Relaxed structures from a DFT study of Gd in place of Al at the 180° domain wall on (11-20) in wurtzite AlN

They can include metastable forms and reference structures, such as a clean host or a free molecule. Learned potentials proposed many of the starting structures, and made any amorphous part.

The defect with the wall at one place (Al119GdN120), relaxed in r2SCAN+rVV10:
240
Lattice="9.9454 0 0 0 10.7515 0 -0.0003 2.6871 23.3518" pbc="T T T"
N 2.795 2.966 0.824
Al 4.71 2.978 0.829
N 7.765 2.97 0.829
Al 9.679 2.98 0.84
N 0.309 4.741 0.822
Al 2.224 4.728 0.826
N 5.279 4.741 0.82
Al 7.193 4.731 0.827
N 2.795 8.341 0.821
N 7.766 8.344 0.822
Al 4.709 8.354 0.826
Al 9.681 8.355 0.829
N 0.31 10.114 0.828
Al 2.224 10.103 0.829
N 5.28 10.116 0.822
Al 7.194 10.105 0.828
Al 4.695 0.272 2.347
Al 9.668 0.272 2.348
Al 2.209 2.059 2.348
Al 7.18 2.059 2.349
Al 4.695 5.649 2.344
Al 9.668 5.649 2.343
N 2.806 5.651 2.348
N 7.778 5.652 2.349
Al 2.209 7.435 2.345
N 5.292 7.433 2.35
Al 7.181 7.436 2.346
N 2.806 0.274 2.351
N 7.778 0.276 2.351
N 0.32 2.056 2.356
N 5.291 2.056 2.352
N 0.319 7.433 2.351
N 2.801 2.958 3.898
Al 4.698 2.959 3.899
N 7.774 2.958 3.899
Al 9.671 2.959 3.899
N 0.315 4.75 3.89
Al 2.211 4.748 3.894
N 5.288 4.75 3.894
Al 7.184 4.749 3.895
N 2.801 8.333 3.897
Al 4.698 8.335 3.897
N 7.774 8.334 3.897
Al 9.671 8.335 3.896
N 0.315 10.125 3.898
Al 2.211 10.124 3.898
N 5.288 10.125 3.898
Al 7.184 10.125 3.898
N 0.32 2.055 5.442
Al 2.209 2.058 5.449
N 5.292 2.056 5.445
Al 7.181 2.06 5.449
Al 4.696 5.649 5.445
Al 9.668 5.649 5.438
N 2.808 5.651 5.438
N 7.778 5.652 5.44
N 0.319 7.433 5.442
Al 2.209 7.435 5.448
N 5.292 7.433 5.444
Al 7.181 7.436 5.447
N 2.806 11.025 5.444
Al 4.696 11.023 5.449
N 7.778 11.027 5.445
Al 9.668 11.024 5.448
N 0.317 4.737 6.949
N 2.796 2.962 6.973
Al 4.709 2.976 6.969
N 7.766 2.97 6.972
Al 9.681 2.978 6.961
Al 2.231 4.726 6.959
N 5.276 4.739 6.969
Al 7.191 4.731 6.962
N 2.795 8.341 6.974
N 7.766 8.345 6.971
Al 4.709 8.354 6.969
Al 9.68 8.356 6.964
N 0.31 10.115 6.968
Al 2.224 10.103 6.968
N 5.28 10.117 6.975
Al 7.194 10.106 6.968
Al 2.896 2.038 8.607
Al 7.869 2.042 8.604
N 9.783 2.045 8.587
N 4.811 2.052 8.604
Al 0.413 5.671 8.568
N 2.327 5.655 8.592
Al 5.378 5.667 8.601
N 7.289 5.658 8.59
Al 2.897 7.417 8.608
N 4.81 7.43 8.604
Al 7.866 7.418 8.603
N 9.782 7.429 8.595
Al 0.408 11.036 8.601
N 2.324 11.026 8.604
Al 5.382 11.041 8.609
N 7.296 11.031 8.602
Al 0.419 2.959 10.105
N 2.311 2.961 10.13
Al 5.396 2.962 10.128
N 7.286 2.965 10.131
Al 2.908 4.745 10.119
N 4.794 4.745 10.125
N 9.772 4.744 10.06
Al 7.884 4.75 10.108
Al 0.422 8.329 10.122
N 2.311 8.333 10.136
Al 5.396 8.335 10.129
N 7.287 8.337 10.129
Al 2.912 10.118 10.127
N 4.8 10.118 10.133
Al 7.88 10.121 10.125
N 9.771 10.107 10.12
N 9.777 2.026 11.633
Al 0.414 5.625 11.605
N 7.276 5.661 11.648
Al 2.906 2.06 11.679
N 4.798 2.06 11.678
Al 7.882 2.052 11.674
N 2.322 5.637 11.688
Al 5.397 5.656 11.662
Al 2.898 7.437 11.692
N 4.794 7.442 11.685
Al 7.882 7.441 11.682
N 9.787 7.436 11.693
Al 0.428 11.018 11.653
N 2.323 11.018 11.68
Al 5.389 11.022 11.683
N 7.282 11.019 11.675
N 9.674 4.608 12.982
Al 0.413 2.905 13.178
Al 5.397 2.931 13.236
N 7.276 2.918 13.236
N 2.321 2.963 13.236
Al 2.989 4.738 13.218
N 4.879 4.738 13.22
Al 7.823 4.714 13.175
Al 0.414 8.411 13.223
Al 5.397 8.352 13.222
N 7.277 8.356 13.21
Al 2.904 10.136 13.242
N 4.799 10.138 13.241
Al 7.881 10.142 13.231
N 9.778 10.189 13.214
N 2.322 8.336 13.251
Al 2.897 2.068 14.799
N 4.794 2.062 14.799
Al 7.881 2.06 14.799
N 9.785 2.091 14.799
Gd 0.365 5.641 14.799
N 2.595 5.645 14.799
Al 5.41 5.646 14.799
N 7.374 5.644 14.799
Al 2.989 7.466 14.799
N 4.879 7.467 14.799
Al 7.824 7.514 14.799
N 9.676 7.732 14.799
Al 0.414 11.039 14.799
N 2.312 11.026 14.799
Al 5.393 11.022 14.799
N 7.295 11.016 14.799
N 2.322 8.336 16.346
Al 0.413 2.905 16.419
Al 5.397 2.931 16.361
N 7.276 2.917 16.361
N 2.321 2.963 16.362
Al 2.99 4.737 16.378
N 4.879 4.738 16.378
Al 7.823 4.714 16.422
Al 0.415 8.412 16.374
Al 5.398 8.352 16.375
N 7.277 8.356 16.387
Al 2.905 10.136 16.355
N 4.799 10.138 16.357
Al 7.881 10.142 16.366
N 9.778 10.189 16.384
N 9.674 4.608 16.616
N 2.322 5.638 17.908
Al 5.397 5.655 17.937
N 7.276 5.661 17.949
Al 2.898 7.438 17.908
N 4.794 7.441 17.912
Al 7.881 7.442 17.917
N 9.787 7.435 17.903
Al 0.427 11.017 17.947
N 2.323 11.018 17.917
Al 5.388 11.021 17.917
N 7.282 11.019 17.923
Al 2.905 12.812 17.92
N 4.798 12.811 17.919
Al 7.882 12.804 17.926
Al 0.415 5.624 17.993
N 9.777 12.777 17.964
Al 0.416 2.957 19.488
N 2.315 2.957 19.47
Al 5.393 2.959 19.465
N 7.291 2.96 19.469
Al 2.905 4.747 19.473
N 4.799 4.75 19.475
N 9.778 4.748 19.539
Al 7.883 4.752 19.485
Al 0.42 8.326 19.471
N 2.316 8.329 19.464
Al 5.393 8.332 19.464
N 7.292 8.331 19.471
Al 2.909 10.12 19.466
N 4.804 10.122 19.467
Al 7.877 10.121 19.468
N 9.776 10.111 19.481
Al 5.394 5.648 21.027
N 2.317 5.651 21.023
N 7.282 5.651 21.03
Al 2.911 7.435 21.02
N 4.8 7.433 21.014
Al 7.881 7.433 21.025
N 9.772 7.431 21.023
Al 0.423 11.019 21.027
N 2.313 11.023 21.014
Al 5.396 11.023 21.019
N 7.285 11.025 21.016
Al 2.91 12.808 21.021
N 4.8 12.808 21.014
Al 7.882 12.81 21.024
N 9.771 12.802 21.031
Al 0.428 5.65 21.061
Al 0.409 2.975 22.549
N 2.324 2.964 22.547
Al 5.382 2.976 22.54
N 7.296 2.966 22.547
Al 2.898 4.726 22.545
N 4.81 4.738 22.55
N 2.324 8.342 22.544
N 7.296 8.344 22.547
Al 0.41 8.355 22.543
Al 5.382 8.354 22.539
Al 2.897 10.104 22.539
N 4.811 10.117 22.544
Al 7.868 10.105 22.541
Al 7.869 4.728 22.55
N 9.784 4.737 22.57
N 9.783 10.115 22.551

The defect with the wall at one place (Al119GdN120), relaxed in r2SCAN+rVV10:
240
Lattice="9.9454 0 0 0 10.7515 0 -0.0003 2.6871 23.3518" pbc="T T T"
N 2.804 2.968 0.807
Al 4.718 2.978 0.815
N 7.776 2.963 0.809
Al 9.692 2.973 0.806
N 0.317 4.734 0.793
Al 2.231 4.73 0.81
N 5.289 4.74 0.81
Al 7.204 4.726 0.813
N 2.811 8.347 0.795
N 7.773 8.343 0.798
Al 4.722 8.355 0.806
Al 9.687 8.359 0.773
N 0.318 10.117 0.8
Al 2.234 10.106 0.809
N 5.29 10.119 0.809
Al 7.203 10.105 0.814
N 2.813 0.274 2.335
Al 4.704 0.272 2.335
N 7.789 0.27 2.342
N 0.329 2.044 2.325
Al 2.22 2.058 2.331
N 5.3 2.055 2.339
Al 7.188 2.055 2.333
N 7.789 5.65 2.336
Al 9.681 5.648 2.311
N 2.814 5.653 2.337
Al 4.704 5.65 2.334
N 0.328 7.432 2.266
Al 2.216 7.439 2.313
N 5.306 7.434 2.33
Al 7.193 7.434 2.325
Al 9.677 11.017 2.328
N 0.323 4.715 3.839
Al 9.686 8.314 3.811
N 2.818 2.956 3.88
Al 4.711 2.959 3.889
N 7.777 2.954 3.886
Al 9.672 2.956 3.858
Al 2.218 4.74 3.88
N 5.302 4.749 3.884
Al 7.194 4.748 3.885
N 2.824 8.35 3.854
Al 4.703 8.344 3.868
N 7.778 8.326 3.894
N 0.313 10.124 3.899
Al 2.219 10.13 3.888
N 5.306 10.13 3.891
Al 7.202 10.125 3.898
N 0.426 7.296 5.187
N 0.322 2.126 5.42
Al 2.219 2.079 5.437
N 5.301 2.075 5.447
Al 7.196 2.073 5.448
N 2.824 5.606 5.442
Al 4.703 5.62 5.442
Al 9.687 5.594 5.383
N 7.779 5.652 5.442
Al 2.277 7.403 5.38
N 5.221 7.427 5.425
Al 7.111 7.426 5.424
N 2.823 11.045 5.416
Al 4.703 11.041 5.428
Al 9.686 11.1 5.429
N 7.778 11.024 5.457
N 2.805 2.953 7.005
Al 4.707 2.959 7.005
N 7.788 2.963 7.005
Al 9.686 2.976 7.005
Al 2.219 4.749 7.005
N 0.315 4.779 7.005
N 5.306 4.75 7.005
Al 7.203 4.756 7.005
N 2.726 8.333 7.005
Al 4.691 8.335 7.005
N 7.505 8.333 7.004
Gd 9.735 8.329 7.005
Al 2.275 10.203 7.005
N 5.221 10.156 7.005
Al 7.111 10.154 7.005
N 0.423 10.42 7.005
N 0.322 2.126 8.59
Al 2.219 2.079 8.572
N 5.301 2.075 8.563
Al 7.195 2.073 8.561
N 2.823 5.606 8.568
Al 4.703 5.62 8.567
Al 9.687 5.594 8.625
N 7.779 5.652 8.568
Al 2.277 7.402 8.628
N 5.221 7.427 8.584
Al 7.11 7.426 8.584
N 2.823 11.044 8.593
Al 4.702 11.041 8.581
N 7.778 11.024 8.552
Al 9.685 11.1 8.58
N 0.426 7.296 8.822
N 2.818 2.956 10.129
Al 4.711 2.958 10.123
N 7.777 2.955 10.123
Al 2.218 4.74 10.132
N 5.302 4.748 10.125
Al 7.195 4.749 10.126
Al 4.703 8.343 10.143
N 7.778 8.327 10.114
N 0.313 10.123 10.109
Al 2.218 10.13 10.123
N 5.306 10.13 10.118
Al 7.202 10.126 10.114
Al 9.672 2.954 10.153
N 0.323 4.714 10.17
N 2.824 8.35 10.155
Al 9.685 8.313 10.199
N 0.324 2.048 11.687
Al 2.223 2.058 11.674
N 5.296 2.059 11.673
Al 7.191 2.057 11.671
N 2.809 5.649 11.675
Al 4.707 5.648 11.671
N 7.785 5.646 11.676
Al 9.683 5.646 11.694
N 0.322 7.437 11.745
Al 2.217 7.44 11.691
N 5.301 7.438 11.681
Al 7.194 7.436 11.678
N 2.808 11.02 11.677
Al 4.707 11.021 11.67
N 7.784 11.017 11.67
Al 9.68 11.014 11.677
N 2.814 2.962 13.222
Al 4.704 2.96 13.225
N 7.786 2.96 13.22
Al 9.677 2.956 13.233
N 0.329 4.739 13.237
Al 2.218 4.747 13.23
N 5.3 4.745 13.22
Al 7.19 4.745 13.227
N 2.818 8.339 13.236
Al 4.705 8.336 13.233
N 7.783 8.339 13.229
N 0.328 10.12 13.229
Al 2.219 10.122 13.231
N 5.3 10.122 13.22
Al 7.189 10.123 13.226
Al 9.672 8.339 13.266
Al 2.232 2.042 14.747
Al 7.203 2.041 14.745
N 5.289 2.053 14.749
Al 4.718 5.665 14.746
Al 4.718 11.043 14.744
N 7.775 11.03 14.75
Al 9.69 11.044 14.749
N 0.317 2.052 14.757
N 2.804 5.655 14.753
N 7.775 5.652 14.752
Al 9.691 5.664 14.755
N 0.316 7.425 14.776
Al 2.231 7.417 14.756
N 5.289 7.427 14.755
Al 7.201 7.414 14.751
N 2.804 11.032 14.752
Al 0.419 2.978 16.387
N 2.334 2.968 16.38
Al 5.391 2.978 16.384
N 7.305 2.965 16.378
Al 2.906 4.729 16.386
N 4.82 4.74 16.38
Al 7.876 4.727 16.386
N 9.79 4.738 16.385
N 2.335 8.345 16.386
N 7.305 8.342 16.382
Al 0.421 8.355 16.397
Al 5.39 8.354 16.387
Al 2.907 10.106 16.384
N 4.821 10.117 16.377
Al 7.876 10.104 16.383
N 9.791 10.116 16.379
Al 2.919 2.06 17.903
Al 0.432 5.648 17.906
Al 5.405 5.647 17.904
N 7.294 5.65 17.909
N 2.322 5.651 17.909
Al 2.92 7.435 17.907
N 4.809 7.432 17.91
Al 7.891 7.434 17.905
N 9.78 7.431 17.914
Al 0.432 11.025 17.9
N 2.322 11.027 17.906
Al 5.405 11.024 17.902
N 7.294 11.026 17.906
N 4.808 12.808 17.907
Al 7.891 12.81 17.903
N 9.78 12.808 17.908
N 9.785 10.125 19.448
Al 0.429 2.959 19.454
N 2.326 2.958 19.454
Al 5.402 2.959 19.455
N 7.299 2.957 19.454
Al 2.916 4.748 19.456
N 4.812 4.749 19.456
Al 7.889 4.747 19.455
N 9.785 4.749 19.455
Al 0.429 8.335 19.456
N 2.326 8.334 19.456
Al 5.402 8.334 19.456
N 7.299 8.333 19.456
Al 2.916 10.124 19.452
N 4.812 10.125 19.452
Al 7.889 10.123 19.451
Al 0.432 5.647 21.005
Al 5.404 5.647 21.007
N 7.294 5.649 21.002
N 2.322 5.651 21.003
Al 2.919 7.435 21.007
N 4.808 7.431 21.002
Al 7.891 7.433 21.006
N 9.78 7.43 20.999
Al 0.432 11.024 20.995
N 2.322 11.027 20.998
Al 5.404 11.024 21.002
N 7.292 11.027 20.996
Al 2.918 12.811 21.005
N 4.808 12.809 21.002
Al 7.89 12.81 21.006
N 9.781 12.808 21
Al 0.42 2.98 22.521
N 2.334 2.968 22.528
Al 5.391 2.978 22.527
N 7.305 2.965 22.531
Al 2.906 4.73 22.526
N 4.82 4.741 22.532
Al 7.876 4.727 22.525
N 9.789 4.739 22.526
N 2.334 8.345 22.53
N 7.304 8.338 22.531
Al 0.419 8.354 22.519
Al 5.391 8.351 22.527
Al 2.909 10.106 22.519
N 4.824 10.115 22.526
Al 7.869 10.101 22.517
N 9.783 10.112 22.507

The defect with the wall at one place (Al119GdN120), relaxed in r2SCAN+rVV10:
240
Lattice="9.9454 0 0 0 10.7515 0 -0.0003 2.6871 23.3518" pbc="T T T"
N 2.796 2.966 0.814
Al 4.71 2.978 0.82
N 7.768 2.967 0.814
Al 9.682 2.979 0.819
N 0.31 4.739 0.816
Al 2.224 4.728 0.82
N 5.282 4.74 0.816
Al 7.196 4.729 0.821
N 2.796 8.342 0.816
N 7.767 8.343 0.817
Al 4.71 8.353 0.821
Al 9.682 8.354 0.822
N 0.31 10.115 0.807
Al 2.224 10.104 0.816
N 5.281 10.115 0.812
Al 7.195 10.104 0.817
N 2.808 0.275 2.338
Al 4.697 0.272 2.335
N 7.779 0.276 2.338
Al 9.669 0.273 2.326
N 0.321 2.057 2.341
Al 2.211 2.058 2.337
N 5.293 2.056 2.344
Al 7.183 2.06 2.338
N 2.807 5.649 2.343
Al 4.697 5.647 2.34
N 7.779 5.65 2.344
Al 9.669 5.647 2.338
N 0.321 7.43 2.341
Al 2.211 7.434 2.338
N 5.293 7.431 2.344
Al 7.182 7.434 2.34
N 2.803 2.957 3.89
Al 4.7 2.959 3.892
N 7.775 2.958 3.89
Al 9.671 2.96 3.887
N 0.316 4.748 3.888
Al 2.212 4.747 3.889
N 5.29 4.749 3.892
Al 7.186 4.749 3.892
N 2.803 8.331 3.89
Al 4.7 8.332 3.892
N 7.775 8.332 3.89
Al 9.672 8.332 3.885
N 0.317 10.122 3.868
Al 2.213 10.122 3.883
N 5.29 10.123 3.885
Al 7.185 10.123 3.883
N 0.32 2.054 5.431
Al 2.21 2.055 5.438
N 5.294 2.058 5.442
Al 7.184 2.061 5.442
N 2.809 5.647 5.436
Al 4.698 5.645 5.444
N 7.779 5.649 5.442
Al 9.67 5.644 5.441
N 0.319 7.428 5.429
Al 2.208 7.431 5.44
N 5.295 7.43 5.439
Al 7.185 7.436 5.444
N 2.814 11.027 5.426
Al 4.699 11.024 5.433
N 7.778 11.027 5.427
Al 9.669 11.023 5.409
Al 9.683 8.359 6.949
N 0.335 10.113 6.9
Al 2.241 10.1 6.947
Al 7.187 10.112 6.95
N 2.788 2.955 6.97
Al 4.701 2.972 6.967
N 7.775 2.966 6.967
Al 9.687 2.971 6.958
N 0.321 4.726 6.954
Al 2.233 4.722 6.958
N 5.275 4.734 6.971
Al 7.192 4.726 6.965
N 2.796 8.334 6.966
Al 4.71 8.349 6.963
N 7.767 8.352 6.968
N 5.27 10.115 6.959
N 9.787 7.388 8.549
Al 0.396 11.023 8.521
Al 2.881 2.039 8.613
N 4.792 2.057 8.609
Al 7.87 2.051 8.606
N 9.793 2.053 8.611
N 2.333 5.645 8.595
Al 0.42 5.656 8.575
Al 5.376 5.663 8.605
N 7.286 5.653 8.595
Al 2.896 7.411 8.601
N 4.804 7.424 8.598
Al 7.874 7.408 8.594
N 2.324 11.017 8.602
Al 5.38 11.053 8.585
N 7.271 11.056 8.57
N 9.662 9.977 9.863
Al 0.416 3.035 10.118
N 2.315 2.961 10.15
Al 5.399 2.978 10.117
N 7.272 2.986 10.109
Al 2.907 4.755 10.136
N 4.794 4.757 10.141
Al 7.883 4.765 10.125
N 9.773 4.806 10.114
Al 0.415 8.284 10.066
N 2.315 8.341 10.132
Al 5.399 8.309 10.13
N 7.271 8.297 10.132
Al 2.988 10.11 10.108
N 4.871 10.109 10.117
Al 7.822 10.088 10.062
Al 2.987 2.088 11.697
N 4.878 2.091 11.695
Al 7.823 2.137 11.697
N 9.676 2.352 11.695
N 2.311 5.649 11.694
Al 5.393 5.646 11.697
N 7.294 5.641 11.695
Al 0.413 5.664 11.696
Al 2.896 7.443 11.696
N 4.793 7.438 11.694
Al 7.881 7.437 11.695
N 9.785 7.469 11.692
Gd 0.361 11.011 11.685
N 2.591 11.019 11.693
Al 5.408 11.021 11.695
N 7.372 11.019 11.693
N 2.321 2.96 13.242
Al 0.414 3.034 13.269
Al 5.396 2.976 13.271
N 7.276 2.98 13.283
Al 2.903 4.76 13.251
N 4.798 4.762 13.253
Al 7.88 4.766 13.262
N 9.777 4.812 13.279
Al 0.412 8.281 13.314
N 2.32 8.338 13.257
Al 5.396 8.306 13.256
N 7.275 8.294 13.257
Al 2.987 10.114 13.273
N 4.877 10.114 13.274
Al 7.822 10.09 13.317
N 9.674 9.986 13.508
Al 2.898 2.062 14.803
N 4.793 2.065 14.808
Al 7.881 2.066 14.813
N 9.786 2.059 14.8
Al 0.427 5.642 14.842
N 2.322 5.642 14.813
Al 5.388 5.645 14.813
N 7.282 5.643 14.819
Al 2.905 7.436 14.816
N 4.798 7.435 14.815
Al 7.881 7.427 14.821
N 2.322 11.014 14.804
Al 5.396 11.03 14.832
N 7.275 11.037 14.844
N 9.776 7.402 14.859
Al 0.414 11.001 14.887
Al 0.419 2.95 16.368
N 2.315 2.954 16.359
Al 5.392 2.956 16.361
N 7.291 2.956 16.367
Al 2.908 4.745 16.363
N 4.803 4.746 16.363
Al 7.877 4.746 16.365
N 9.775 4.735 16.376
Al 0.416 8.332 16.384
N 2.315 8.334 16.365
Al 5.392 8.334 16.362
N 7.29 8.336 16.364
Al 2.904 10.124 16.37
N 4.798 10.124 16.37
Al 7.882 10.127 16.381
N 9.777 10.123 16.432
Al 2.908 2.062 17.913
N 4.804 2.061 17.912
Al 0.419 5.641 17.92
N 2.317 5.644 17.912
Al 5.393 5.644 17.912
N 7.289 5.646 17.914
Al 2.906 7.436 17.914
N 4.803 7.436 17.912
Al 7.878 7.436 17.917
N 9.775 7.429 17.928
N 2.32 11.023 17.921
Al 5.39 11.021 17.92
N 7.285 11.022 17.927
Al 7.877 12.811 17.917
N 9.776 12.81 17.92
Al 0.424 11.023 17.952
Al 0.421 2.959 19.464
N 2.318 2.958 19.462
Al 5.394 2.958 19.46
N 7.29 2.958 19.465
Al 2.907 4.748 19.46
N 4.804 4.749 19.462
Al 7.879 4.748 19.462
N 9.776 4.747 19.469
Al 0.42 8.332 19.47
N 2.318 8.332 19.464
Al 5.393 8.332 19.462
N 7.29 8.332 19.466
Al 2.909 10.123 19.466
N 4.804 10.123 19.468
Al 7.879 10.123 19.47
N 9.776 10.121 19.487
Al 0.424 5.647 21.018
N 2.314 5.649 21.009
Al 5.397 5.647 21.014
N 7.286 5.649 21.01
Al 2.911 7.433 21.016
N 4.8 7.431 21.01
Al 7.883 7.433 21.017
N 9.772 7.43 21.016
Al 0.425 11.024 21.028
N 2.314 11.025 21.014
Al 5.396 11.023 21.018
N 7.285 11.026 21.016
Al 2.911 12.81 21.014
N 4.8 12.808 21.008
Al 7.883 12.81 21.016
N 9.773 12.807 21.011
Al 0.411 2.978 22.531
N 2.326 2.967 22.536
Al 5.383 2.977 22.532
N 7.297 2.966 22.538
Al 2.898 4.728 22.533
N 4.812 4.74 22.538
Al 7.869 4.728 22.534
N 9.784 4.739 22.54
N 2.325 8.341 22.539
N 7.297 8.341 22.54
Al 0.41 8.352 22.537
Al 5.383 8.352 22.534
Al 2.898 10.103 22.536
N 4.812 10.114 22.541
Al 7.869 10.103 22.537
N 9.783 10.113 22.546

The defect with the wall at one place (Al119GdN120), relaxed in r2SCAN+rVV10:
240
Lattice="9.9454 0 0 0 10.7515 0 -0.0003 2.6871 23.3518" pbc="T T T"
N 2.794 2.966 0.815
Al 4.708 2.979 0.819
N 7.766 2.968 0.813
Al 9.68 2.979 0.819
N 0.308 4.739 0.816
Al 2.222 4.728 0.821
N 5.279 4.74 0.815
Al 7.194 4.729 0.819
N 2.794 8.342 0.815
N 7.765 8.343 0.816
Al 4.708 8.354 0.82
Al 9.68 8.354 0.822
N 0.308 10.115 0.808
Al 2.222 10.104 0.818
N 5.279 10.116 0.81
Al 7.193 10.104 0.815
N 2.804 0.275 2.34
Al 4.693 0.273 2.333
N 7.776 0.276 2.335
Al 9.666 0.273 2.327
N 0.317 2.057 2.342
Al 2.207 2.059 2.338
N 5.29 2.057 2.342
Al 7.179 2.06 2.335
N 2.804 5.649 2.344
Al 4.694 5.648 2.338
Al 9.666 5.648 2.337
N 7.777 5.651 2.342
N 0.318 7.431 2.341
Al 2.208 7.434 2.338
N 5.29 7.432 2.342
Al 7.18 7.434 2.338
N 2.799 2.957 3.891
Al 4.696 2.959 3.891
N 7.771 2.96 3.886
Al 9.668 2.96 3.89
N 0.314 4.748 3.886
Al 2.21 4.748 3.893
N 5.285 4.749 3.89
Al 7.182 4.75 3.89
N 2.8 8.332 3.889
Al 4.697 8.333 3.891
N 7.772 8.335 3.888
Al 9.67 8.332 3.887
N 0.315 10.122 3.869
Al 2.211 10.123 3.888
N 5.285 10.124 3.881
Al 7.181 10.125 3.88
N 0.31 2.06 5.436
Al 2.207 2.059 5.438
N 5.284 2.062 5.44
Al 7.181 2.063 5.432
N 2.799 5.643 5.443
Al 4.696 5.646 5.438
N 7.773 5.647 5.437
Al 9.67 5.643 5.433
N 0.311 7.434 5.433
Al 2.208 7.435 5.436
N 5.289 7.436 5.438
Al 7.187 7.438 5.437
N 2.799 11.022 5.436
Al 4.692 11.023 5.426
N 7.772 11.024 5.421
Al 9.669 11.022 5.405
N 0.323 10.126 6.937
N 2.793 2.951 6.995
Al 4.682 2.962 6.99
N 7.778 2.967 6.978
Al 9.668 2.952 6.993
N 0.318 4.731 6.978
Al 2.207 4.739 6.995
N 5.287 4.743 6.986
Al 7.178 4.748 6.985
N 2.807 8.338 6.982
Al 4.693 8.335 6.985
N 7.778 8.342 6.99
Al 9.673 8.341 6.987
Al 2.213 10.124 6.993
N 5.284 10.118 6.966
Al 7.166 10.124 6.963
Al 9.621 11.03 8.43
N 0.301 2.04 8.54
Al 2.227 2.023 8.531
N 5.263 2.073 8.521
Al 7.174 2.069 8.502
N 2.8 5.641 8.52
Al 4.708 5.66 8.515
N 7.763 5.655 8.507
Al 9.678 5.669 8.483
N 0.342 7.396 8.473
Al 2.245 7.407 8.503
N 5.269 7.426 8.513
Al 7.185 7.412 8.508
N 2.823 11.015 8.528
Al 4.746 11.048 8.497
N 7.704 11.056 8.48
N 9.672 9.952 9.905
Al 5.388 3.005 10.15
N 7.283 2.999 10.128
Al 0.407 3.059 10.14
N 9.796 4.813 10.131
Al 0.405 8.286 10.106
Al 3.002 10.077 10.148
N 4.91 10.112 10.127
Al 7.801 10.071 10.088
N 2.33 2.962 10.166
Al 2.895 4.737 10.166
N 4.806 4.759 10.165
Al 7.879 4.753 10.155
N 2.336 8.338 10.152
Al 5.387 8.321 10.164
N 7.277 8.297 10.161
Al 2.993 2.082 11.69
N 4.876 2.087 11.697
Al 7.829 2.138 11.69
N 9.674 2.355 11.695
N 2.311 5.649 11.701
Al 5.4 5.649 11.697
N 7.295 5.645 11.7
Al 0.421 5.662 11.699
Al 2.902 7.435 11.696
N 4.791 7.433 11.702
Al 7.888 7.434 11.697
N 9.785 7.457 11.703
Gd 0.369 11.02 11.675
N 2.595 11.015 11.694
Al 5.421 11.025 11.692
N 7.372 11.026 11.693
N 2.325 2.955 13.241
Al 0.417 3.033 13.271
Al 5.399 2.976 13.273
N 7.278 2.978 13.282
Al 2.908 4.756 13.255
N 4.802 4.761 13.255
Al 7.884 4.764 13.266
N 9.78 4.81 13.282
Al 0.417 8.283 13.318
N 2.324 8.335 13.259
Al 5.401 8.308 13.261
N 7.28 8.294 13.259
Al 2.99 10.11 13.277
N 4.88 10.115 13.271
Al 7.83 10.09 13.316
N 9.681 9.987 13.501
Al 2.9 2.06 14.803
N 4.796 2.064 14.808
Al 7.883 2.065 14.812
N 9.788 2.058 14.799
Al 0.429 5.641 14.844
N 2.325 5.64 14.815
Al 5.391 5.645 14.814
N 7.284 5.643 14.82
Al 2.908 7.434 14.817
N 4.801 7.434 14.816
Al 7.884 7.428 14.822
N 2.324 11.012 14.805
Al 5.399 11.029 14.831
N 7.279 11.036 14.843
N 9.779 7.401 14.86
Al 0.417 11 14.884
Al 0.421 2.949 16.368
N 2.317 2.952 16.359
Al 5.394 2.955 16.362
N 7.293 2.955 16.366
Al 2.91 4.743 16.364
N 4.805 4.745 16.364
Al 7.878 4.745 16.366
N 9.777 4.734 16.377
Al 0.418 8.332 16.386
N 2.317 8.332 16.366
Al 5.394 8.334 16.364
N 7.292 8.336 16.366
Al 2.906 10.123 16.37
N 4.8 10.124 16.37
Al 7.884 10.127 16.381
N 9.779 10.123 16.43
Al 2.909 2.061 17.913
N 4.804 2.06 17.912
Al 0.42 5.64 17.921
N 2.318 5.643 17.912
Al 5.394 5.644 17.913
N 7.29 5.645 17.914
Al 2.907 7.435 17.915
N 4.804 7.435 17.913
Al 7.879 7.436 17.917
N 9.776 7.429 17.929
N 2.321 11.023 17.921
Al 5.392 11.02 17.92
N 7.286 11.022 17.926
Al 7.878 12.811 17.917
N 9.777 12.809 17.92
Al 0.425 11.022 17.951
Al 0.421 2.959 19.464
N 2.318 2.957 19.462
Al 5.394 2.958 19.46
N 7.29 2.958 19.464
Al 2.908 4.747 19.461
N 4.804 4.748 19.462
Al 7.879 4.748 19.462
N 9.776 4.747 19.469
Al 0.42 8.331 19.471
N 2.318 8.332 19.465
Al 5.394 8.332 19.462
N 7.29 8.332 19.466
Al 2.909 10.122 19.466
N 4.804 10.123 19.467
Al 7.879 10.123 19.47
N 9.776 10.121 19.487
Al 0.423 5.647 21.018
N 2.313 5.649 21.01
Al 5.396 5.647 21.014
N 7.285 5.649 21.01
Al 2.91 7.433 21.016
N 4.799 7.431 21.01
Al 7.882 7.433 21.017
N 9.772 7.43 21.017
Al 0.424 11.023 21.028
N 2.314 11.025 21.014
Al 5.396 11.023 21.017
N 7.285 11.026 21.015
Al 2.91 12.809 21.014
N 4.799 12.807 21.008
Al 7.882 12.809 21.015
N 9.772 12.807 21.011
Al 0.41 2.978 22.532
N 2.325 2.966 22.537
Al 5.381 2.978 22.53
N 7.295 2.967 22.536
Al 2.896 4.728 22.533
N 4.81 4.74 22.538
Al 7.868 4.728 22.533
N 9.783 4.739 22.54
N 2.324 8.341 22.54
N 7.295 8.342 22.539
Al 0.409 8.352 22.537
Al 5.381 8.353 22.533
Al 2.896 10.103 22.535
N 4.81 10.115 22.54
Al 7.868 10.103 22.536
N 9.782 10.114 22.546
